Relaxed crystal structures

Ca3LaSi4 (Pmm2), relaxed in r2SCAN:
{"group": "Pmm2", "cell": {"a": 4.534, "b": 3.912, "c": 10.913}, "sites": [["La", "1a", 0, 0, 0.138], ["Ca", "1b", 0, 0.5, 0.8536], ["Ca", "1c", 0.5, 0, 0.6349], ["Ca", "1d", 0.5, 0.5, 0.3613], ["Si", "1a", 0, 0, 0.4303], ["Si", "1b", 0, 0.5, 0.5667], ["Si", "1c", 0.5, 0, 0.9235], ["Si", "1d", 0.5, 0.5, 0.0589]]}

SrCa3Sb4 (P-62m), relaxed in r2SCAN:
{"group": "P-62m", "cell": {"a": 8.509, "c": 12.995}, "sites": [["Ca", "3f", 0.6573, 0, 0], ["Sr", "3g", 0.6515, 0, 0.5], ["Ca", "6i", 0.3198, 0, 0.2458], ["Sb", "2e", 0, 0, 0.1134], ["Sb", "2e", 0, 0, 0.3836], ["Sb", "4h", "1/3", "2/3", 0.1313], ["Sb", "4h", "1/3", "2/3", 0.3547]]}

Ca3LaGe4 (Pmm2), relaxed in r2SCAN:
{"group": "Pmm2", "cell": {"a": 4.554, "b": 4.025, "c": 11.02}, "sites": [["La", "1a", 0, 0, 0.138], ["Ca", "1b", 0, 0.5, 0.8573], ["Ca", "1c", 0.5, 0, 0.6348], ["Ca", "1d", 0.5, 0.5, 0.3658], ["Ge", "1a", 0, 0, 0.4234], ["Ge", "1b", 0, 0.5, 0.5749], ["Ge", "1c", 0.5, 0, 0.9184], ["Ge", "1d", 0.5, 0.5, 0.069]]}

Ca3LaRh4 (R-3m), relaxed in MS2:
{"group": "R-3m", "cell": {"a": 4.864, "c": 23.597}, "sites": [["Ca", "3a", 0, 0, 0], ["Ca", "6c", 0, 0, 0.254], ["La", "3b", 0, 0, 0.5], ["Rh", "6c", 0, 0, 0.1269], ["Rh", "6c", 0, 0, 0.3786]]}

Ca3LaSn4 (Pmm2), relaxed in MS2:
{"group": "Pmm2", "cell": {"a": 4.806, "b": 4.372, "c": 11.762}, "sites": [["La", "1a", 0, 0, 0.135], ["Ca", "1b", 0, 0.5, 0.8609], ["Ca", "1c", 0.5, 0, 0.6336], ["Ca", "1d", 0.5, 0.5, 0.3643], ["Sn", "1a", 0, 0, 0.4125], ["Sn", "1b", 0, 0.5, 0.5825], ["Sn", "1c", 0.5, 0, 0.9129], ["Sn", "1d", 0.5, 0.5, 0.0832]]}

Ca3LaGe4 (Imm2), relaxed in r2SCAN:
{"group": "Imm2", "cell": {"a": 4.561, "b": 8.055, "c": 10.992}, "sites": [["Ca", "2a", 0, 0, 0], ["Ca", "4d", 0, 0.2496, 0.2705], ["La", "2b", 0, 0.5, 0.9921], ["Ge", "2a", 0, 0, 0.7113], ["Ge", "2b", 0, 0.5, 0.711], ["Ge", "4d", 0, 0.2502, 0.5598]]}

Ca3PrGe4 (Pmm2), relaxed in MS2:
{"group": "Pmm2", "cell": {"a": 4.513, "b": 3.978, "c": 10.93}, "sites": [["Pr", "1a", 0, 0, 0.138], ["Ca", "1b", 0, 0.5, 0.8574], ["Ca", "1c", 0.5, 0, 0.6345], ["Ca", "1d", 0.5, 0.5, 0.3611], ["Ge", "1a", 0, 0, 0.4202], ["Ge", "1b", 0, 0.5, 0.5722], ["Ge", "1c", 0.5, 0, 0.9222], ["Ge", "1d", 0.5, 0.5, 0.0736]]}

Ca3ThGe4 (Pmm2), relaxed in r2SCAN:
{"group": "Pmm2", "cell": {"a": 4.509, "b": 4.005, "c": 10.957}, "sites": [["Th", "1a", 0, 0, 0.138], ["Ca", "1b", 0, 0.5, 0.8568], ["Ca", "1c", 0.5, 0, 0.6334], ["Ca", "1d", 0.5, 0.5, 0.3615], ["Ge", "1a", 0, 0, 0.4212], ["Ge", "1b", 0, 0.5, 0.5726], ["Ge", "1c", 0.5, 0, 0.9202], ["Ge", "1d", 0.5, 0.5, 0.0807]]}
